Relaxed point defects in HgMgO2 (R-3m)

Each is one defect in a periodic cell, named by the atoms that it adds and removes. Nearby atoms may have rearranged, and its site needn't be the most stable one. Unless it was free, the lattice is the bulk crystal's, which may come from another functional.

One O vacancy (Hg18Mg18O35), relaxed in r2SCAN:
71
Lattice="-3.1992 -7.3881 6.0142 -7.9979 -0.9235 -6.0142 -15.9958 -11.0822 -18.0425" pbc="T T T"
Mg -22.27 -13.005 -20.967
O -19.226 -11.091 -19.991
Hg -20.771 -13.868 -17.991
Hg -19.175 -11.093 -18.016
Hg -15.994 -11.079 -17.679
O -22.391 -16.638 -16.034
O -20.795 -13.852 -16.022
O -17.606 -13.837 -16.023
O -19.187 -11.099 -16.031
O -17.575 -8.305 -16.027
Mg -23.991 -17.551 -15.029
Mg -19.211 -14.798 -14.994
Mg -17.72 -12.078 -14.939
Mg -15.994 -9.09 -14.939
O -15.992 -12.861 -14.053
O -17.534 -10.195 -14.054
O -14.453 -10.197 -14.055
O -20.811 -15.703 -13.971
O -19.245 -12.948 -13.935
O -15.992 -7.336 -13.935
Hg -15.995 -12.912 -12.055
Hg -17.568 -10.171 -12.053
Hg -14.41 -10.171 -12.058
Hg -20.776 -15.724 -11.997
Hg -17.616 -15.71 -11.991
Hg -19.218 -12.93 -11.955
Hg -12.797 -7.39 -12.011
O -15.99 -12.938 -10.074
O -14.387 -10.151 -10.076
O -17.612 -15.693 -10.008
O -12.789 -7.396 -10.034
O -11.197 -4.624 -10.037
Mg -14.398 -13.868 -8.999
Mg -17.587 -13.819 -8.993
Mg -15.998 -11.073 -9.023
Mg -12.823 -11.082 -8.998
Mg -14.398 -8.307 -8.997
Mg -11.189 -8.319 -9.012
Mg -12.777 -5.568 -8.998
Mg -9.601 -5.512 -8.981
O -16.01 -14.781 -7.973
O -14.415 -12.006 -7.983
O -12.787 -9.238 -7.975
O -11.178 -6.489 -7.965
O -9.602 -3.687 -7.954
Hg -14.405 -12.011 -6.004
Hg -12.804 -9.236 -5.994
Hg -11.188 -6.466 -5.985
Hg -9.59 -3.654 -5.979
Hg -6.396 -3.657 -5.998
Hg -8.001 -6.434 -5.943
O -9.588 -9.231 -4.063
O -11.197 -11.988 -3.975
O -12.809 -9.24 -4.021
O -8.007 -6.456 -3.977
O -11.198 -6.446 -4.013
O -6.39 -3.691 -4.011
Mg -8.001 -4.616 -2.984
Mg -3.175 -1.847 -2.987
Mg -11.193 -10.087 -2.925
Mg -9.649 -7.411 -2.923
O -9.574 -11.068 -1.961
O -7.981 -8.315 -1.965
O -11.19 -8.307 -1.915
O -9.592 -5.511 -1.937
O -6.391 -5.525 -1.945
O -4.752 -2.805 -1.927
Hg -8.024 -8.323 0.012
Hg -6.397 -5.546 0.034
O -8.01 -8.329 1.999
Mg -4.749 -6.499 3.093
